Relaxed crystal structures

MoIrGa (F-43m), relaxed in r2SCAN+rVV10:
{"group": "F-43m", "cell": {"a": 5.88}, "sites": [["Ga", "4a", 0, 0, 0], ["Mo", "4b", 0.5, 0.5, 0.5], ["Ir", "4c", 0.25, 0.25, 0.25]]}

MgMoOs2 (Fm-3m), relaxed in r2SCAN+rVV10:
{"group": "Fm-3m", "cell": {"a": 6.159}, "sites": [["Mg", "4a", 0, 0, 0], ["Mo", "4b", 0.5, 0.5, 0.5], ["Os", "8c", 0.25, 0.25, 0.25]]}

MoOs3Al2 (P-3m1), relaxed in r2SCAN+rVV10:
{"group": "P-3m1", "cell": {"a": 4.296, "c": 5.248}, "sites": [["Mo", "1a", 0, 0, 0], ["Al", "2d", "1/3", "2/3", 0.3402], ["Os", "1b", 0, 0, 0.5], ["Os", "2d", "1/3", "2/3", 0.8377]]}

Sc2MoOs3 (P-3m1), relaxed in r2SCAN+rVV10:
{"group": "P-3m1", "cell": {"a": 4.456, "c": 5.467}, "sites": [["Mo", "1a", 0, 0, 0], ["Sc", "2d", "1/3", "2/3", 0.3395], ["Os", "1b", 0, 0, 0.5], ["Os", "2d", "1/3", "2/3", 0.8474]]}

LiMoOsIr (F-43m), relaxed in r2SCAN+rVV10:
{"group": "F-43m", "cell": {"a": 6.015}, "sites": [["Li", "4a", 0, 0, 0], ["Mo", "4b", 0.5, 0.5, 0.5], ["Os", "4c", 0.25, 0.25, 0.25], ["Ir", "4d", 0.75, 0.75, 0.75]]}

Li3ScMo2Ir6 (Immm), relaxed in r2SCAN+rVV10:
{"group": "Immm", "cell": {"a": 4.283, "b": 12.833, "c": 6.06}, "sites": [["Sc", "2a", 0, 0, 0], ["Mo", "4g", 0, 0.3343, 0], ["Li", "2c", 0.5, 0.5, 0], ["Li", "4h", 0, 0.3348, 0.5], ["Ir", "4j", 0.5, 0, 0.2599], ["Ir", "8l", 0, 0.1707, 0.2555]]}

Li3Mo2Ir6Ga (Immm), relaxed in rev-vdW-DF2:
{"group": "Immm", "cell": {"a": 4.253, "b": 12.714, "c": 6.012}, "sites": [["Ga", "2a", 0, 0, 0], ["Mo", "4g", 0, 0.3363, 0], ["Li", "2c", 0.5, 0.5, 0], ["Li", "4h", 0, 0.33, 0.5], ["Ir", "4j", 0.5, 0, 0.2465], ["Ir", "8l", 0, 0.1663, 0.2477]]}

Li3TaMo2Os2Ir4 (Immm), relaxed in r2SCAN+rVV10:
{"group": "Immm", "cell": {"a": 4.286, "b": 12.773, "c": 6.055}, "sites": [["Ta", "2a", 0, 0, 0], ["Mo", "4g", 0, 0.3375, 0], ["Li", "2c", 0.5, 0.5, 0], ["Li", "4h", 0, 0.3327, 0.5], ["Os", "4j", 0.5, 0, 0.255], ["Ir", "8l", 0, 0.1681, 0.2522]]}

Li3TaMo2Os2Ir4 (P-3m1), relaxed in r2SCAN+rVV10:
{"group": "P-3m1", "cell": {"a": 4.274, "c": 10.463}, "sites": [["Ta", "1a", 0, 0, 0], ["Mo", "2d", "1/3", "2/3", 0.6606], ["Li", "1b", 0, 0, 0.5], ["Li", "2d", "1/3", "2/3", 0.1679], ["Ir", "2c", 0, 0, 0.252], ["Ir", "2d", "1/3", "2/3", 0.9145], ["Os", "2d", "1/3", "2/3", 0.4165]]}

Li3ScMo2Ir6 (P-3m1), relaxed in r2SCAN+rVV10:
{"group": "P-3m1", "cell": {"a": 4.285, "c": 10.488}, "sites": [["Sc", "1a", 0, 0, 0], ["Mo", "2d", "1/3", "2/3", 0.6679], ["Li", "1b", 0, 0, 0.5], ["Li", "2d", "1/3", "2/3", 0.1656], ["Ir", "2c", 0, 0, 0.2603], ["Ir", "2d", "1/3", "2/3", 0.9087], ["Ir", "2d", "1/3", "2/3", 0.4184]]}

Li3ScMo2Rh6 (Immm), relaxed in rev-vdW-DF2:
{"group": "Immm", "cell": {"a": 4.286, "b": 12.841, "c": 6.058}, "sites": [["Sc", "2a", 0, 0, 0], ["Mo", "4g", 0, 0.3344, 0], ["Li", "2c", 0.5, 0.5, 0], ["Li", "4h", 0, 0.3335, 0.5], ["Rh", "4j", 0.5, 0, 0.2591], ["Rh", "8l", 0, 0.1709, 0.2553]]}
